Relaxed crystal structures

Cs2PtP2 (Pmma), relaxed in r2SCAN:
{"group": "Pmma", "cell": {"a": 6.349, "b": 6.878, "c": 8.168}, "sites": [["Pt", "2a", 0, 0, 0], ["P", "4k", 0.25, 0.1583, 0.1779], ["Cs", "2e", 0.25, 0, 0.6265], ["Cs", "2f", 0.25, 0.5, 0.8535]]}

Cs2PtP2 (I4/mmm), relaxed in r2SCAN:
{"group": "I4/mmm", "cell": {"a": 13.13, "c": 10.391}, "sites": [["Pt", "8h", 0.1233, 0.1233, 0], ["P", "16n", 0, 0.2316, 0.1044], ["Cs", "8f", 0.25, 0.25, 0.25], ["Cs", "4d", 0, 0.5, 0.25], ["Cs", "4e", 0, 0, 0.2685]]}
